Relaxed structures: P63/mmc Cr2AlC(0001) on I4/mmm BaO2(001)

15 cells of Cr2AlC(0001) on 7 of BaO2(001), with [1-210] along [120]; the film is strained by +0.4% and −3.4% in the plane and +0.7% along its normal. The learned potential PET-MAD placed the film on the substrate, for up to three pairs of terminations. DFT then relaxed up to 6 Å on each side of the interface, with the rest of the substrate held and the rest of the film rigid, and the same atoms of each slab alone.

The strained slab of P63/mmc Cr2AlC(0001) alone (30 Al, 30 C and 60 Cr atoms), relaxed in r2SCAN+rVV10:
120
Lattice="3.7904 7.5807 0 -11.3711 3.7904 0 0 0 24" pbc="T T F"
Al -1.505 1.485 6.744
Al -8.58 3.254 6.744
Al -5.801 3.506 6.744
Al -3.021 3.759 6.744
Al -0.241 4.012 6.744
Al -10.096 5.528 6.744
Al -7.317 5.78 6.744
Al -4.537 6.033 6.744
Al -1.758 6.286 6.744
Al 1.022 6.538 6.744
Al -8.833 8.055 6.744
Al -6.053 8.307 6.744
Al -3.274 8.56 6.744
Al -0.494 8.813 6.744
Al -7.569 10.582 6.744
Cr -5.727 1.911 8.841
Cr -2.948 2.164 8.841
Cr -0.168 2.417 8.841
Cr -10.023 3.933 8.841
Cr -7.243 4.186 8.841
Cr -4.464 4.438 8.841
Cr -1.684 4.691 8.841
Cr 1.095 4.944 8.841
Cr -8.76 6.46 8.841
Cr -5.98 6.712 8.841
Cr -3.2 6.965 8.841
Cr -0.421 7.218 8.841
Cr 2.359 7.47 8.841
Cr -7.496 8.987 8.841
Cr -4.716 9.239 8.841
C -0.091 0.814 9.928
C -7.166 2.583 9.928
C -4.386 2.835 9.928
C -1.607 3.088 9.928
C 1.173 3.341 9.928
C -8.682 4.857 9.928
C -5.903 5.109 9.928
C -3.123 5.362 9.928
C -0.343 5.615 9.928
C 2.436 5.867 9.928
C -7.419 7.384 9.928
C -4.639 7.636 9.928
C -1.86 7.889 9.928
C 0.92 8.142 9.928
C -6.155 9.911 9.928
Cr -1.528 1.484 11.014
Cr -8.603 3.253 11.014
Cr -5.824 3.506 11.014
Cr -3.044 3.759 11.014
Cr -0.265 4.011 11.014
Cr -10.119 5.528 11.014
Cr -7.34 5.78 11.014
Cr -4.56 6.033 11.014
Cr -1.781 6.286 11.014
Cr 0.999 6.538 11.014
Cr -8.856 8.055 11.014
Cr -6.076 8.307 11.014
Cr -3.297 8.56 11.014
Cr -0.517 8.813 11.014
Cr -7.593 10.581 11.014
Al -2.982 2.157 13.1
Al -0.203 2.409 13.1
Al -10.058 3.926 13.1
Al -7.278 4.178 13.1
Al -4.498 4.431 13.1
Al -1.719 4.684 13.1
Al 1.061 4.936 13.1
Al -8.794 6.453 13.1
Al -6.014 6.705 13.1
Al -3.235 6.958 13.1
Al -0.455 7.21 13.1
Al 2.324 7.463 13.1
Al -7.531 8.979 13.1
Al -4.751 9.232 13.1
Al -1.971 9.485 13.1
Cr -1.534 1.486 15.204
Cr -8.61 3.255 15.204
Cr -5.83 3.508 15.204
Cr -3.05 3.76 15.204
Cr -0.271 4.013 15.204
Cr -10.126 5.529 15.204
Cr -7.346 5.782 15.204
Cr -4.567 6.035 15.204
Cr -1.787 6.287 15.204
Cr 0.993 6.54 15.204
Cr -8.862 8.056 15.204
Cr -6.083 8.309 15.204
Cr -3.303 8.561 15.204
Cr -0.524 8.814 15.204
Cr -7.599 10.583 15.204
C -0.096 0.814 16.318
C -7.171 2.583 16.318
C -4.391 2.836 16.318
C -1.612 3.089 16.318
C 1.168 3.341 16.318
C -8.687 4.857 16.318
C -5.908 5.11 16.318
C -3.128 5.363 16.318
C -0.349 5.615 16.318
C 2.431 5.868 16.318
C -7.424 7.384 16.318
C -4.644 7.637 16.318
C -1.865 7.89 16.318
C 0.915 8.142 16.318
C -6.16 9.911 16.318
Cr -5.729 1.911 17.36
Cr -2.95 2.164 17.36
Cr -0.17 2.416 17.36
Cr -10.025 3.933 17.36
Cr -7.245 4.185 17.36
Cr -4.466 4.438 17.36
Cr -1.686 4.691 17.36
Cr 1.093 4.943 17.36
Cr -8.761 6.459 17.36
Cr -5.982 6.712 17.36
Cr -3.202 6.965 17.36
Cr -0.423 7.218 17.36
Cr 2.357 7.47 17.36
Cr -7.498 8.986 17.36
Cr -4.718 9.239 17.36

The interface (30 Al, 42 Ba, 30 C, 60 Cr and 84 O atoms), relaxed in r2SCAN+rVV10:
246
Lattice="3.7904 7.5807 0 -11.3711 3.7904 0 0 0 46.08" pbc="T T F"
O -7.585 3.781 7.066
O -3.794 3.781 7.066
O -0.004 3.781 7.066
O -7.585 7.572 7.066
O -3.794 7.572 7.066
O -0.004 7.572 7.066
O 3.787 7.572 7.066
Ba -1.901 1.882 7.825
Ba -9.481 5.672 7.825
Ba -5.691 5.672 7.825
Ba -1.901 5.672 7.825
Ba 1.89 5.672 7.825
Ba -5.691 9.462 7.825
Ba -1.901 9.462 7.825
O -7.587 3.783 8.56
O -3.797 3.783 8.56
O -0.006 3.783 8.56
O -7.587 7.573 8.56
O -3.797 7.573 8.56
O -0.006 7.573 8.56
O 3.784 7.573 8.56
O -5.688 1.897 10.463
O -1.898 1.896 10.463
O -9.479 5.687 10.463
O -5.688 5.687 10.463
O -1.898 5.687 10.463
O 1.892 5.687 10.463
O -5.688 9.477 10.463
Ba -7.584 3.784 11.205
Ba -3.794 3.784 11.205
Ba -0.003 3.784 11.205
Ba -7.584 7.574 11.205
Ba -3.794 7.574 11.205
Ba -0.003 7.574 11.205
Ba 3.787 7.574 11.205
O -5.686 1.895 11.942
O -1.895 1.895 11.942
O -9.476 5.686 11.942
O -5.686 5.686 11.942
O -1.895 5.686 11.942
O 1.895 5.685 11.942
O -5.686 9.476 11.942
O 0 0 13.858
O -7.581 3.79 13.858
O -3.79 3.79 13.858
O 0 3.79 13.858
O -7.581 7.581 13.858
O -3.79 7.581 13.858
O 0 7.581 13.858
Ba -5.686 1.895 14.603
Ba -1.895 1.895 14.603
Ba -9.476 5.686 14.603
Ba -5.686 5.686 14.603
Ba -1.895 5.686 14.603
Ba 1.895 5.685 14.603
Ba -5.686 9.476 14.603
O 0 0 15.348
O -7.581 3.79 15.348
O -3.79 3.79 15.348
O 0 3.79 15.348
O -7.581 7.581 15.348
O -3.79 7.581 15.348
O 0 7.581 15.348
O -5.686 1.895 17.265
O -1.895 1.895 17.265
O -9.476 5.686 17.265
O -5.686 5.686 17.265
O -1.895 5.686 17.265
O 1.895 5.685 17.265
O -5.686 9.476 17.265
Ba 0 0 18.01
Ba -7.581 3.79 18.01
Ba -3.79 3.79 18.01
Ba 0 3.79 18.01
Ba -7.581 7.581 18.01
Ba -3.79 7.581 18.01
Ba 0 7.581 18.01
O -5.686 1.895 18.755
O -1.895 1.895 18.755
O -9.476 5.686 18.755
O -5.686 5.686 18.755
O -1.895 5.686 18.755
O 1.895 5.685 18.755
O -5.686 9.476 18.755
O 0 0 20.671
O -7.581 3.79 20.671
O -3.79 3.79 20.671
O 0 3.79 20.671
O -7.581 7.581 20.671
O -3.79 7.581 20.671
O 0 7.581 20.671
Ba -5.689 1.903 21.489
Ba -1.892 1.894 21.501
Ba -9.478 5.675 21.486
Ba -5.68 5.687 21.492
Ba -1.896 5.681 21.477
Ba 1.897 5.691 21.469
Ba -5.684 9.473 21.486
O 0.002 0.007 22.137
O -7.578 3.798 22.139
O -3.791 3.777 22.137
O 0.009 3.782 22.132
O -7.596 7.564 22.127
O -3.778 7.585 22.133
O -0.009 7.591 22.131
O 1.917 5.698 24.143
O -5.648 9.455 24.147
O -5.682 5.708 24.196
O -1.94 5.688 24.157
O -5.693 1.921 24.279
O -1.886 1.899 24.256
O -9.484 5.656 24.287
Ba 0.01 3.808 24.647
Ba -7.599 7.571 24.613
Ba 0 7.568 24.642
Ba -7.595 3.778 24.701
Ba -3.783 3.817 24.675
Ba -3.772 7.583 24.652
Ba -7.57 11.319 24.691
O -9.588 3.28 27.049
O -1.359 4.074 27.066
O 1.482 4.4 27.124
O -5.513 4.471 27.111
O -1.48 7.192 27.064
O 1.343 7.447 27.095
O -7.055 8.352 27.14
Cr -5.414 2.975 28.315
Cr -2.515 3.244 28.344
Cr 0.132 3.555 28.273
Cr -9.728 4.673 28.346
Cr -1.415 5.639 28.296
Cr 1.418 5.938 28.321
Cr -8.46 7.575 28.292
Cr -2.729 7.844 28.33
Cr -0.137 8.018 28.282
Cr -7.038 9.931 28.314
Cr -1.297 0.692 28.379
Cr -6.807 5.064 28.41
Cr -4.304 5.326 28.382
Cr -5.795 7.693 28.397
Cr -4.523 10.24 28.397
C -3.959 2.183 29.228
C -9.801 6.44 29.249
C -4.213 6.998 29.302
C -2.961 9.511 29.282
C -1.204 2.417 29.357
C -11.105 3.973 29.432
C -2.751 4.741 29.424
C 0.046 5.01 29.449
C -7.017 6.705 29.412
C -8.257 4.216 29.452
C -8.535 9.028 29.465
C -5.751 9.258 29.521
C -5.504 4.442 29.608
C -1.442 7.252 29.558
C 1.28 7.511 29.588
Cr 0.253 1.823 30.405
Cr -8.409 5.862 30.423
Cr -2.565 1.573 30.487
Cr -6.861 3.466 30.519
Cr -4.031 3.723 30.504
Cr -1.282 4.038 30.521
Cr 1.499 4.267 30.504
Cr -5.564 6.115 30.527
Cr -2.824 6.323 30.498
Cr 2.779 6.808 30.528
Cr -4.278 8.569 30.456
Cr -1.519 8.893 30.475
Cr -9.639 3.297 30.564
Cr -0.021 6.549 30.583
Cr -7.106 8.319 30.561
Al -1.074 0.863 32.602
Al -5.379 2.861 32.624
Al -2.602 3.116 32.627
Al 0.179 3.372 32.605
Al -9.682 4.915 32.604
Al -6.916 5.144 32.6
Al -4.118 5.391 32.614
Al -1.359 5.641 32.626
Al 1.448 5.885 32.63
Al -8.42 7.401 32.615
Al -5.615 7.677 32.619
Al -2.844 7.934 32.606
Al -0.073 8.195 32.616
Al -7.159 9.941 32.631
Al -4.375 10.181 32.62
Cr -2.544 1.52 34.698
Cr 0.236 1.772 34.698
Cr -9.619 3.288 34.698
Cr -6.839 3.541 34.698
Cr -4.06 3.794 34.698
Cr -1.28 4.046 34.698
Cr 1.5 4.299 34.698
Cr -8.355 5.815 34.698
Cr -5.576 6.068 34.698
Cr -2.796 6.321 34.698
Cr -0.017 6.573 34.698
Cr 2.763 6.826 34.698
Cr -7.092 8.342 34.698
Cr -4.312 8.595 34.698
Cr -1.533 8.848 34.698
C -3.986 2.193 35.794
C -1.206 2.445 35.794
C -11.061 3.962 35.794
C -8.281 4.214 35.794
C -5.502 4.467 35.794
C -2.722 4.72 35.794
C 0.057 4.972 35.794
C -9.797 6.488 35.794
C -7.018 6.741 35.794
C -4.238 6.994 35.794
C -1.459 7.247 35.794
C 1.321 7.499 35.794
C -8.534 9.015 35.794
C -5.754 9.268 35.794
C -2.975 9.521 35.794
Cr -1.131 0.842 36.867
Cr -5.426 2.863 36.867
Cr -2.647 3.116 36.867
Cr 0.133 3.369 36.867
Cr -9.722 4.885 36.867
Cr -6.942 5.137 36.867
Cr -4.163 5.39 36.867
Cr -1.383 5.643 36.867
Cr 1.396 5.895 36.867
Cr -8.459 7.412 36.867
Cr -5.679 7.664 36.867
Cr -2.899 7.917 36.867
Cr -0.12 8.17 36.867
Cr -7.195 9.938 36.867
Cr -4.416 10.191 36.867
Al -2.571 1.518 39.047
Al 0.209 1.77 39.047
Al -9.646 3.287 39.047
Al -6.866 3.539 39.047
Al -4.087 3.792 39.047
Al -1.307 4.045 39.047
Al 1.472 4.297 39.047
Al -8.383 5.814 39.047
Al -5.603 6.066 39.047
Al -2.823 6.319 39.047
Al -0.044 6.572 39.047
Al 2.736 6.824 39.047
Al -7.119 8.34 39.047
Al -4.339 8.593 39.047
Al -1.56 8.846 39.047

The strained slab of P63/mmc Cr2AlC(0001) alone (30 Al, 30 C and 60 Cr atoms), relaxed in r2SCAN+rVV10:
120
Lattice="3.7904 7.5807 0 -11.3711 3.7904 0 0 0 24" pbc="T T F"
Cr -1.117 0.839 6.698
Cr -5.413 2.861 6.698
Cr -2.633 3.113 6.698
Cr 0.146 3.366 6.698
Cr -9.709 4.882 6.698
Cr -6.929 5.135 6.698
Cr -4.149 5.388 6.698
Cr -1.37 5.64 6.698
Cr 1.41 5.893 6.698
Cr -8.445 7.409 6.698
Cr -5.666 7.662 6.698
Cr -2.886 7.914 6.698
Cr -0.107 8.167 6.698
Cr -7.182 9.936 6.698
Cr -4.402 10.189 6.698
C -3.973 2.189 7.725
C -1.194 2.442 7.725
C -11.049 3.958 7.725
C -8.269 4.21 7.725
C -5.489 4.463 7.724
C -2.71 4.716 7.724
C 0.07 4.968 7.725
C -9.785 6.485 7.725
C -7.006 6.737 7.724
C -4.226 6.99 7.725
C -1.446 7.243 7.725
C 1.333 7.495 7.725
C -8.522 9.011 7.724
C -5.742 9.264 7.724
C -2.963 9.517 7.725
Cr -2.54 1.516 8.829
Cr 0.239 1.769 8.829
Cr -9.616 3.285 8.829
Cr -6.836 3.538 8.829
Cr -4.057 3.791 8.829
Cr -1.277 4.043 8.829
Cr 1.503 4.296 8.829
Cr -8.352 5.812 8.829
Cr -5.573 6.065 8.829
Cr -2.793 6.317 8.829
Cr -0.014 6.57 8.829
Cr 2.766 6.823 8.829
Cr -7.089 8.339 8.829
Cr -4.309 8.592 8.829
Cr -1.53 8.845 8.829
Al -1.077 0.844 10.923
Al -5.373 2.865 10.923
Al -2.593 3.118 10.923
Al 0.186 3.371 10.923
Al -9.669 4.887 10.923
Al -6.889 5.14 10.923
Al -4.109 5.392 10.923
Al -1.33 5.645 10.923
Al 1.45 5.898 10.923
Al -8.405 7.414 10.923
Al -5.626 7.666 10.923
Al -2.846 7.919 10.923
Al -0.066 8.172 10.923
Al -7.142 9.941 10.923
Al -4.362 10.193 10.923
Cr -2.535 1.516 13.008
Cr 0.245 1.769 13.008
Cr -9.61 3.285 13.008
Cr -6.83 3.538 13.008
Cr -4.051 3.79 13.008
Cr -1.271 4.043 13.008
Cr 1.509 4.296 13.008
Cr -8.346 5.812 13.008
Cr -5.567 6.065 13.008
Cr -2.787 6.317 13.008
Cr -0.008 6.57 13.008
Cr 2.772 6.823 13.008
Cr -7.083 8.339 13.008
Cr -4.303 8.591 13.008
Cr -1.524 8.844 13.008
C -3.976 2.189 14.104
C -1.197 2.442 14.104
C -11.052 3.958 14.104
C -8.272 4.211 14.104
C -5.493 4.463 14.104
C -2.713 4.716 14.104
C 0.067 4.969 14.104
C -9.788 6.485 14.104
C -7.009 6.738 14.104
C -4.229 6.99 14.104
C -1.45 7.243 14.104
C 1.33 7.496 14.104
C -8.525 9.012 14.104
C -5.745 9.265 14.104
C -2.966 9.517 14.104
Cr -1.122 0.838 15.177
Cr -5.417 2.86 15.177
Cr -2.638 3.112 15.177
Cr 0.142 3.365 15.177
Cr -9.713 4.881 15.177
Cr -6.933 5.134 15.177
Cr -4.154 5.387 15.177
Cr -1.374 5.639 15.177
Cr 1.405 5.892 15.177
Cr -8.45 7.408 15.177
Cr -5.67 7.661 15.177
Cr -2.89 7.914 15.177
Cr -0.111 8.166 15.177
Cr -7.186 9.935 15.177
Cr -4.406 10.188 15.177
Al -2.562 1.514 17.357
Al 0.218 1.767 17.357
Al -9.637 3.283 17.357
Al -6.857 3.536 17.357
Al -4.078 3.789 17.357
Al -1.298 4.041 17.357
Al 1.482 4.294 17.357
Al -8.373 5.81 17.357
Al -5.594 6.063 17.357
Al -2.814 6.316 17.357
Al -0.035 6.568 17.357
Al 2.745 6.821 17.357
Al -7.11 8.337 17.357
Al -4.33 8.59 17.357
Al -1.551 8.842 17.357
